Relaxed structures: Pm-3m YPd3(100) on Ama2 Sr2GeSe4(010)

9 cells of YPd3(100) on 2 of Sr2GeSe4(010), with [01-3] along [101]; the film is strained by +3.9% and −1.7% in the plane and −0.9% along its normal. The learned potential PET-MAD placed the film on the substrate, for up to three pairs of terminations. DFT then relaxed up to 6 Å on each side of the interface, with the rest of the substrate held and the rest of the film rigid, and the same atoms of each slab alone.

The interface (16 Ge, 81 Pd, 64 Se, 32 Sr and 27 Y atoms), relaxed in r2SCAN+rVV10:
220
Lattice="7.4389 10.2944 0 -7.4389 10.2944 0 0 0 44.8" pbc="T T F"
Sr -7.153 10.398 6.504
Sr 0.285 10.398 6.504
Se -1.458 2.559 6.62
Se 1.189 7.544 6.579
Se -1.458 12.854 6.62
Se 1.189 17.838 6.579
Sr -3.536 7.481 8.02
Sr 3.903 7.481 8.02
Se 2.924 4.494 8.118
Se 2.924 14.788 8.118
Se -4.731 11.035 8.166
Se 2.708 11.035 8.166
Ge -3.169 12.856 8.215
Ge 4.27 12.856 8.215
Ge 0.186 7.567 8.737
Ge 0.186 17.861 8.737
Se -1.237 9.454 8.838
Se 6.202 9.454 8.838
Se -1.169 5.707 8.987
Se -1.169 16.001 8.987
Sr 0.462 3.074 9.151
Sr 0.462 13.368 9.151
Se -5.523 7.646 10.384
Se 1.916 7.646 10.384
Se -2.205 12.708 10.383
Se 5.234 12.708 10.383
Sr -3.549 5.057 11.193
Sr -3.792 10.262 11.152
Sr 3.647 10.262 11.152
Sr -3.549 15.351 11.193
Se -2.32 7.721 11.95
Se 5.119 7.721 11.95
Se -5.46 12.868 11.888
Se 1.979 12.868 11.888
Sr 0.406 7.721 13.167
Sr 0.406 18.015 13.167
Ge 0.275 2.574 13.535
Se -1.064 4.522 13.451
Se -1.064 10.92 13.451
Se 6.375 10.92 13.451
Ge 0.275 12.868 13.535
Se -1.064 14.816 13.451
Ge -3.445 7.721 14.047
Ge 3.994 7.721 14.047
Se 2.655 5.773 14.131
Se -4.784 9.669 14.131
Se 2.655 9.669 14.131
Se 2.655 16.067 14.131
Sr -3.313 12.868 14.415
Sr 4.126 12.868 14.415
Se 1.399 2.574 15.632
Se 1.399 12.868 15.632
Se -1.74 7.721 15.694
Se -1.74 18.015 15.694
Sr 0.002 5.147 16.431
Sr -7.437 10.294 16.431
Sr 0.002 10.294 16.431
Sr 0.002 15.442 16.431
Se -1.74 2.574 17.168
Se 1.399 7.721 17.23
Se -1.74 12.868 17.168
Se 1.399 18.015 17.23
Sr -3.313 7.721 18.447
Sr 4.126 7.721 18.447
Se 2.655 4.522 18.731
Se -4.784 10.92 18.731
Se 2.655 10.92 18.731
Se 2.655 14.816 18.731
Ge -3.445 12.868 18.815
Ge 3.994 12.868 18.815
Ge 0.275 7.721 19.327
Ge 0.275 18.015 19.327
Se -1.064 5.773 19.41
Se -1.064 9.669 19.41
Se 6.375 9.669 19.41
Se -1.064 16.067 19.41
Sr 0.406 2.574 19.695
Sr 0.406 12.868 19.695
Se -2.32 12.868 20.912
Se 5.119 12.868 20.912
Se -5.46 7.721 20.974
Se 1.979 7.721 20.974
Sr -3.325 10.082 21.513
Sr -3.527 5.293 21.573
Sr 3.492 5.073 21.73
Sr 4.077 10.122 21.658
Se -5.602 11.677 22.376
Se 1.274 12.176 22.542
Se 5.442 7.547 22.624
Se 0.323 4.585 22.668
Se -2.223 7.634 22.767
Sr 0.375 9.058 23.275
Sr 0.547 19.432 23.547
Se 5.978 11.273 23.849
Se -1.866 14.403 23.963
Ge 0.399 2.565 24.057
Ge -0.497 12.487 24.155
Se -1.895 10.645 24.433
Ge 3.886 7.362 24.522
Sr 3.561 12.541 24.828
Sr -1.249 5.855 24.903
Se 2.894 9.591 24.94
Sr -4.135 12.581 24.957
Se 3.175 15.507 25.028
Sr 0.194 15.812 25.442
Ge -4.79 7.601 26.159
Se 0.932 12.768 26.181
Se -5.913 10.433 26.331
Se -1.768 18.035 26.346
Se -1.346 3.294 26.474
Se -0.06 8.165 26.459
Se 2.748 4.757 26.594
Y 2.046 9.358 27.927
Y 2.833 15.028 28.081
Y 0.352 18.568 28.249
Y 0.949 3.55 28.314
Pd 1.517 6.472 28.304
Y -3.815 10.407 28.252
Y 5.296 11.598 28.301
Pd -0.933 9.878 28.421
Pd 2.381 12.179 28.393
Y -0.647 12.79 28.404
Pd -3.517 13.362 28.383
Y -2.922 16.251 28.35
Y -1.443 7.057 28.549
Pd -4.248 7.567 28.499
Pd 4.854 8.813 28.473
Pd -6.757 11.084 28.578
Pd -0.051 15.649 28.597
Pd -1.867 4.282 28.653
Pd 2.725 4.794 30.338
Pd 3.147 7.634 30.283
Pd 0.397 8.202 30.299
Pd 3.552 10.453 30.257
Pd 0.708 11.038 30.295
Pd -2.243 11.609 30.292
Pd 3.937 13.294 30.346
Pd 1.157 13.903 30.31
Pd -0.569 2.448 30.411
Pd -0.064 5.349 30.404
Pd -3.109 5.877 30.438
Pd -2.618 8.796 30.399
Pd -5.469 9.346 30.371
Pd 6.485 9.906 30.389
Pd -5.042 12.208 30.373
Pd -1.832 14.487 30.356
Pd 1.563 16.798 30.369
Pd -1.326 17.388 30.385
Y 1.13 3.616 32.415
Pd -1.785 4.179 32.358
Pd 1.547 6.492 32.383
Y -1.343 7.064 32.398
Pd -4.251 7.623 32.403
Pd 4.817 8.758 32.361
Y 1.948 9.344 32.38
Pd -0.937 9.917 32.361
Y -3.839 10.495 32.416
Pd -6.732 11.056 32.378
Y 5.206 11.607 32.387
Pd 2.332 12.174 32.377
Y -0.538 12.756 32.361
Pd -3.421 13.352 32.378
Y 2.741 15.035 32.422
Pd -0.133 15.622 32.358
Y -3.033 16.213 32.388
Y 0.3 18.488 32.418
Pd -0.54 2.476 34.378
Pd 2.766 4.763 34.378
Pd -0.127 5.337 34.382
Pd -3.02 5.907 34.378
Pd 3.18 7.624 34.382
Pd 0.286 8.195 34.378
Pd -2.606 8.768 34.382
Pd -5.499 9.339 34.378
Pd 6.486 9.912 34.382
Pd 3.593 10.482 34.378
Pd 0.7 11.056 34.382
Pd -2.193 11.626 34.378
Pd -5.086 12.2 34.382
Pd 4.006 13.344 34.382
Pd 1.113 13.914 34.378
Pd -1.78 14.487 34.382
Pd 1.526 16.775 34.382
Pd -1.367 17.345 34.378
Y 1.114 3.62 36.432
Pd -1.78 4.193 36.389
Pd 1.526 6.481 36.389
Y -1.365 7.051 36.432
Pd -4.26 7.624 36.389
Pd 4.832 8.768 36.389
Y 1.941 9.339 36.432
Pd -0.953 9.912 36.389
Y -3.845 10.483 36.432
Pd -6.739 11.056 36.389
Y 5.247 11.627 36.432
Pd 2.353 12.2 36.389
Y -0.539 12.771 36.432
Pd -3.433 13.343 36.389
Y 2.767 15.058 36.432
Pd -0.127 15.631 36.389
Y -3.018 16.202 36.432
Y 0.288 18.49 36.432
Pd -0.126 5.337 38.34
Pd 3.181 7.625 38.34
Pd -2.605 8.769 38.34
Pd 6.487 9.912 38.34
Pd 0.701 11.056 38.34
Pd -5.085 12.2 38.34
Pd 4.007 13.344 38.34
Pd -1.779 14.488 38.34
Pd 1.528 16.775 38.34
Pd -0.541 2.477 38.358
Pd 2.765 4.764 38.358
Pd -3.02 5.908 38.358
Pd 0.286 8.196 38.358
Pd -5.5 9.34 38.358
Pd 3.592 10.483 38.358
Pd -2.194 11.627 38.358
Pd 1.112 13.915 38.358
Pd -1.367 17.346 38.358

The strained slab of Pm-3m YPd3(100) alone (81 Pd and 27 Y atoms), relaxed in r2SCAN+rVV10:
108
Lattice="7.4389 10.2944 0 -7.4389 10.2944 0 0 0 24" pbc="T T F"
Y 1.166 3.593 7.03
Y -1.313 7.025 7.03
Y 1.993 9.312 7.03
Y -3.793 10.456 7.03
Y 5.299 11.6 7.03
Y -0.487 12.744 7.03
Y 2.82 15.031 7.03
Y -2.966 16.175 7.03
Y 0.339 18.463 7.03
Pd -1.727 4.165 7.187
Pd 1.579 6.453 7.188
Pd -4.207 7.596 7.188
Pd 4.885 8.74 7.187
Pd -0.9 9.884 7.187
Pd -6.686 11.028 7.187
Pd 2.405 12.172 7.188
Pd -3.38 13.316 7.188
Pd -0.074 15.604 7.187
Pd -0.487 2.45 9.019
Pd 2.819 4.737 9.019
Pd -0.074 5.309 9.033
Pd -2.967 5.881 9.019
Pd 3.232 7.597 9.033
Pd 0.339 8.169 9.019
Pd -2.553 8.741 9.033
Pd -5.447 9.312 9.019
Pd 6.538 9.884 9.033
Pd 3.645 10.456 9.019
Pd 0.752 11.028 9.033
Pd -2.14 11.6 9.019
Pd -5.033 12.172 9.033
Pd 4.059 13.316 9.033
Pd 1.166 13.888 9.019
Pd -1.727 14.46 9.033
Pd 1.579 16.747 9.033
Pd -1.314 17.319 9.019
Y 1.166 3.594 11.082
Pd -1.727 4.165 11.057
Pd 1.579 6.453 11.057
Y -1.314 7.025 11.082
Pd -4.206 7.597 11.057
Pd 4.886 8.741 11.057
Y 1.992 9.313 11.082
Pd -0.9 9.884 11.057
Y -3.793 10.457 11.082
Pd -6.686 11.028 11.057
Y 5.298 11.6 11.082
Pd 2.406 12.172 11.057
Y -0.487 12.744 11.082
Pd -3.38 13.316 11.057
Y 2.819 15.032 11.082
Pd -0.074 15.604 11.057
Y -2.967 16.176 11.082
Y 0.339 18.463 11.082
Pd -0.488 2.449 13.059
Pd 2.819 4.737 13.059
Pd -0.074 5.31 13.063
Pd -2.967 5.88 13.059
Pd 3.232 7.598 13.063
Pd 0.339 8.168 13.059
Pd -2.554 8.742 13.063
Pd -5.447 9.312 13.059
Pd 6.538 9.885 13.063
Pd 3.645 10.456 13.059
Pd 0.753 11.029 13.063
Pd -2.14 11.599 13.059
Pd -5.033 12.173 13.063
Pd 4.059 13.317 13.063
Pd 1.166 13.887 13.059
Pd -1.727 14.461 13.063
Pd 1.579 16.748 13.063
Pd -1.314 17.319 13.059
Y 1.167 3.593 15.113
Pd -1.727 4.166 15.071
Pd 1.579 6.454 15.071
Y -1.313 7.025 15.113
Pd -4.207 7.598 15.071
Pd 4.885 8.741 15.071
Y 1.993 9.312 15.113
Pd -0.901 9.885 15.071
Y -3.792 10.456 15.113
Pd -6.686 11.029 15.071
Y 5.3 11.6 15.113
Pd 2.405 12.173 15.071
Y -0.486 12.744 15.113
Pd -3.38 13.317 15.071
Y 2.82 15.031 15.113
Pd -0.074 15.604 15.071
Y -2.966 16.175 15.113
Y 0.34 18.463 15.113
Pd -0.488 2.45 17.04
Pd 2.818 4.738 17.04
Pd -0.073 5.311 17.021
Pd -2.968 5.881 17.04
Pd 3.233 7.598 17.021
Pd 0.339 8.169 17.04
Pd -2.552 8.742 17.021
Pd -5.447 9.313 17.04
Pd 6.539 9.886 17.021
Pd 3.645 10.457 17.04
Pd 0.754 11.03 17.021
Pd -2.141 11.601 17.04
Pd -5.032 12.173 17.021
Pd 4.06 13.317 17.021
Pd 1.165 13.888 17.04
Pd -1.726 14.461 17.021
Pd 1.58 16.749 17.021
Pd -1.314 17.32 17.04

The interface (16 Ge, 81 Pd, 64 Se, 32 Sr and 27 Y atoms), relaxed in r2SCAN+rVV10:
220
Lattice="7.4389 10.2944 0 -7.4389 10.2944 0 0 0 44.8" pbc="T T F"
Sr -7.153 10.398 6.607
Sr 0.285 10.398 6.607
Se -1.458 2.559 6.724
Se 1.189 7.544 6.682
Se -1.458 12.854 6.724
Se 1.189 17.838 6.682
Sr -3.536 7.481 8.123
Sr 3.903 7.481 8.123
Se 2.924 4.494 8.222
Se 2.924 14.788 8.222
Se -4.731 11.035 8.269
Se 2.708 11.035 8.269
Ge -3.169 12.856 8.318
Ge 4.27 12.856 8.318
Ge 0.186 7.567 8.84
Ge 0.186 17.861 8.84
Se -1.237 9.454 8.941
Se 6.202 9.454 8.941
Se -1.169 5.707 9.091
Se -1.169 16.001 9.091
Sr 0.462 3.074 9.255
Sr 0.462 13.368 9.255
Se -5.523 7.646 10.488
Se 1.916 7.646 10.488
Se -2.205 12.708 10.486
Se 5.234 12.708 10.486
Sr -3.549 5.057 11.296
Sr -3.792 10.262 11.255
Sr 3.647 10.262 11.255
Sr -3.549 15.351 11.296
Se -5.46 12.868 11.991
Se 1.979 12.868 11.991
Se -2.32 7.721 12.053
Se 5.119 7.721 12.053
Sr 0.406 7.721 13.27
Sr 0.406 18.015 13.27
Ge 0.275 2.574 13.638
Se -1.064 4.522 13.555
Se -1.064 10.92 13.555
Se 6.375 10.92 13.555
Ge 0.275 12.868 13.638
Se -1.064 14.816 13.555
Se 2.655 5.773 14.234
Ge -3.445 7.721 14.15
Ge 3.994 7.721 14.15
Se -4.784 9.669 14.234
Se 2.655 9.669 14.234
Se 2.655 16.067 14.234
Sr -3.313 12.868 14.518
Sr 4.126 12.868 14.518
Se 1.399 2.574 15.735
Se 1.399 12.868 15.735
Se -1.74 7.721 15.798
Se -1.74 18.015 15.798
Sr 0.002 5.147 16.534
Sr -7.437 10.294 16.534
Sr 0.002 10.294 16.534
Sr 0.002 15.442 16.534
Se -1.74 2.574 17.271
Se 1.399 7.721 17.333
Se -1.74 12.868 17.271
Se 1.399 18.015 17.333
Sr -3.313 7.721 18.55
Sr 4.126 7.721 18.55
Se 2.655 4.522 18.834
Se -4.784 10.92 18.834
Se 2.655 10.92 18.834
Se 2.655 14.816 18.834
Ge -3.445 12.868 18.918
Ge 3.994 12.868 18.918
Ge 0.275 7.721 19.43
Ge 0.275 18.015 19.43
Se -1.064 5.773 19.514
Se -1.064 9.669 19.514
Se 6.375 9.669 19.514
Se -1.064 16.067 19.514
Sr 0.406 2.574 19.798
Sr 0.406 12.868 19.798
Se -2.32 12.868 21.015
Se 5.119 12.868 21.015
Se -5.46 7.721 21.077
Se 1.979 7.721 21.077
Sr -3.359 10.191 21.689
Sr -3.593 15.516 21.737
Sr 3.765 10.273 21.83
Sr 3.763 15.359 22.132
Se -5.617 12.171 22.52
Se 1.868 12.745 22.689
Se 5.392 7.725 22.88
Se -0.579 4.717 22.953
Sr 0.494 19.733 23.319
Sr 0.067 7.99 23.55
Se -1.151 14.844 23.64
Se -3.191 7.828 23.677
Ge 0.05 2.63 23.93
Se -1.442 10.875 24.096
Se 5.767 11.329 24.133
Ge -0.083 12.79 24.08
Se 2.45 5.712 24.478
Se 2.481 9.481 24.6
Ge 3.872 7.579 24.726
Sr -3.294 13.308 25.391
Sr 3.274 12.163 25.641
Se 3.621 15.13 25.6
Sr 0.623 16.371 25.633
Sr -0.651 5.106 25.939
Se 1.143 2.514 26.099
Ge -3.476 7.237 26.114
Se -6.248 9.262 26.434
Se 0.336 13.392 26.522
Se -0.314 8.138 26.683
Se -2.259 17.291 26.742
Pd -0.029 0.744 27.919
Pd -5.058 7.632 27.917
Pd -2.591 4.089 28.05
Pd -1.709 9.901 28.012
Pd -4.538 10.494 27.997
Pd -1.482 12.665 28.046
Pd -0.471 18.487 28.036
Pd 3.543 5.779 28.104
Pd -2.079 7.056 28.062
Pd 4.031 8.789 28.072
Pd 1.275 9.307 28.117
Pd 2.022 14.952 28.053
Pd -0.94 15.477 28.097
Pd 0.396 3.594 28.213
Pd 0.826 6.429 28.185
Pd 4.523 11.555 28.217
Pd 1.636 12.035 28.157
Pd -4.243 13.303 28.191
Pd -3.807 5.919 30.024
Y -3.382 8.778 30.015
Y 0.777 16.701 30.046
Pd -1.296 2.455 30.108
Y -0.93 5.285 30.111
Y 2.452 7.603 30.11
Pd -6.272 9.258 30.07
Y 5.737 9.881 30.06
Pd 2.823 10.447 30.122
Y -0.102 10.991 30.066
Pd -2.965 11.579 30.075
Y -5.868 12.096 30.066
Y 3.247 13.315 30.088
Pd 0.344 13.878 30.108
Y -2.564 14.433 30.109
Pd -2.09 17.302 30.092
Pd 1.985 4.747 30.164
Pd -0.496 8.148 30.152
Pd -0.067 0.708 32.096
Pd 0.338 3.565 32.108
Pd -2.568 4.166 32.108
Pd 3.67 5.874 32.108
Pd 0.75 6.447 32.113
Pd -2.163 7.023 32.08
Pd -5.023 7.588 32.07
Pd 4.092 8.73 32.103
Pd 1.173 9.307 32.107
Pd -1.736 9.869 32.096
Pd -4.621 10.429 32.088
Pd 4.488 11.594 32.105
Pd 1.577 12.162 32.092
Pd -1.305 12.726 32.095
Pd -4.213 13.288 32.102
Pd 2.002 15.027 32.088
Pd -0.89 15.591 32.092
Pd -0.472 18.443 32.083
Pd -1.308 2.436 34.103
Pd 1.998 4.724 34.103
Y -0.897 5.295 34.095
Pd -3.788 5.867 34.103
Y 2.409 7.582 34.095
Pd -0.482 8.155 34.103
Y -3.377 8.726 34.095
Pd -6.268 9.299 34.103
Y 5.715 9.87 34.095
Pd 2.824 10.443 34.103
Y -0.071 11.014 34.095
Pd -2.961 11.587 34.103
Y -5.857 12.158 34.095
Y 3.235 13.301 34.095
Pd 0.345 13.874 34.103
Y -2.551 14.445 34.095
Y 0.756 16.733 34.095
Pd -2.135 17.306 34.103
Pd 0.346 3.58 36.139
Pd 3.652 5.867 36.139
Pd -2.133 7.011 36.139
Pd 1.173 9.299 36.139
Pd -4.613 10.443 36.139
Pd 4.479 11.587 36.139
Pd -1.307 12.73 36.139
Pd 1.999 15.018 36.139
Pd -0.48 18.45 36.139
Pd -0.066 0.719 36.157
Pd -2.546 4.15 36.157
Pd 0.76 6.438 36.157
Pd -5.026 7.582 36.157
Pd 4.066 8.726 36.157
Pd -1.719 9.869 36.157
Pd 1.587 12.157 36.157
Pd -4.199 13.301 36.157
Pd -0.893 15.589 36.157
Pd -1.307 2.434 37.972
Pd 2 4.722 37.972
Pd -3.786 5.866 37.972
Pd -0.48 8.153 37.972
Pd -6.266 9.297 37.972
Pd 2.826 10.441 37.972
Pd -2.96 11.585 37.972
Pd 0.346 13.873 37.972
Pd -2.133 17.304 37.972
Y -0.893 5.295 38.208
Y 2.413 7.583 38.208
Y -3.372 8.726 38.208
Y 5.72 9.87 38.208
Y -0.066 11.014 38.208
Y -5.852 12.158 38.208
Y 3.24 13.302 38.208
Y -2.546 14.445 38.208
Y 0.76 16.733 38.208

The strained slab of Pm-3m YPd3(100) alone (81 Pd and 27 Y atoms), relaxed in r2SCAN+rVV10:
108
Lattice="7.4389 10.2944 0 -7.4389 10.2944 0 0 0 24" pbc="T T F"
Pd -0.077 0.731 6.971
Pd 0.337 3.591 6.983
Pd -2.557 4.163 6.971
Pd 3.643 5.878 6.983
Pd 0.75 6.45 6.971
Pd -2.143 7.022 6.983
Pd -5.036 7.594 6.971
Pd 4.056 8.738 6.971
Pd 1.163 9.31 6.983
Pd -1.73 9.882 6.971
Pd -4.622 10.454 6.983
Pd 4.47 11.598 6.983
Pd 1.576 12.169 6.971
Pd -1.316 12.741 6.983
Pd -4.21 13.313 6.971
Pd 1.99 15.029 6.983
Pd -0.904 15.601 6.971
Pd -0.49 18.46 6.983
Pd -1.316 2.447 8.946
Pd 1.99 4.734 8.946
Y -0.903 5.306 8.889
Pd -3.796 5.878 8.946
Y 2.403 7.593 8.889
Pd -0.49 8.166 8.946
Y -3.383 8.737 8.889
Pd -6.276 9.31 8.946
Y 5.709 9.881 8.889
Pd 2.816 10.454 8.946
Y -0.077 11.025 8.889
Pd -2.97 11.597 8.946
Y -5.862 12.169 8.889
Y 3.229 13.313 8.889
Pd 0.337 13.885 8.946
Y -2.556 14.456 8.889
Y 0.75 16.744 8.889
Pd -2.143 17.317 8.946
Pd -0.077 0.731 10.942
Pd 0.337 3.59 10.938
Pd -2.556 4.162 10.942
Pd 3.643 5.878 10.938
Pd 0.75 6.45 10.942
Pd -2.143 7.022 10.938
Pd -5.036 7.593 10.942
Pd 4.056 8.737 10.942
Pd 1.164 9.31 10.938
Pd -1.73 9.881 10.942
Pd -4.622 10.453 10.938
Pd 4.47 11.597 10.938
Pd 1.576 12.169 10.942
Pd -1.316 12.741 10.938
Pd -4.209 13.313 10.942
Pd 1.99 15.029 10.938
Pd -0.903 15.6 10.942
Pd -0.489 18.46 10.938
Pd -1.315 2.446 12.934
Pd 1.991 4.734 12.934
Y -0.904 5.305 12.926
Pd -3.794 5.878 12.934
Y 2.402 7.593 12.926
Pd -0.488 8.165 12.934
Y -3.384 8.736 12.926
Pd -6.274 9.309 12.934
Y 5.708 9.88 12.926
Pd 2.818 10.453 12.934
Y -0.077 11.024 12.926
Pd -2.968 11.597 12.934
Y -5.863 12.168 12.926
Y 3.229 13.312 12.926
Pd 0.338 13.885 12.934
Y -2.557 14.456 12.926
Y 0.749 16.743 12.926
Pd -2.141 17.316 12.934
Pd -0.073 0.729 14.987
Pd 0.34 3.59 14.969
Pd -2.553 4.161 14.987
Pd 3.646 5.878 14.969
Pd 0.754 6.448 14.987
Pd -2.14 7.022 14.969
Pd -5.032 7.592 14.987
Pd 4.06 8.736 14.987
Pd 1.166 9.309 14.969
Pd -1.726 9.88 14.987
Pd -4.619 10.453 14.969
Pd 4.473 11.597 14.969
Pd 1.58 12.167 14.987
Pd -1.313 12.741 14.969
Pd -4.206 13.311 14.987
Pd 1.993 15.028 14.969
Pd -0.899 15.599 14.987
Pd -0.487 18.46 14.969
Pd -1.313 2.445 16.802
Pd 1.993 4.732 16.802
Pd -3.793 5.876 16.802
Pd -0.487 8.164 16.802
Pd -6.272 9.308 16.802
Pd 2.82 10.451 16.802
Pd -2.966 11.595 16.802
Pd 0.34 13.883 16.802
Pd -2.14 17.314 16.802
Y -0.899 5.305 17.038
Y 2.407 7.593 17.038
Y -3.379 8.737 17.038
Y 5.713 9.88 17.038
Y -0.073 11.024 17.038
Y -5.858 12.168 17.038
Y 3.234 13.312 17.038
Y -2.552 14.456 17.038
Y 0.754 16.744 17.038
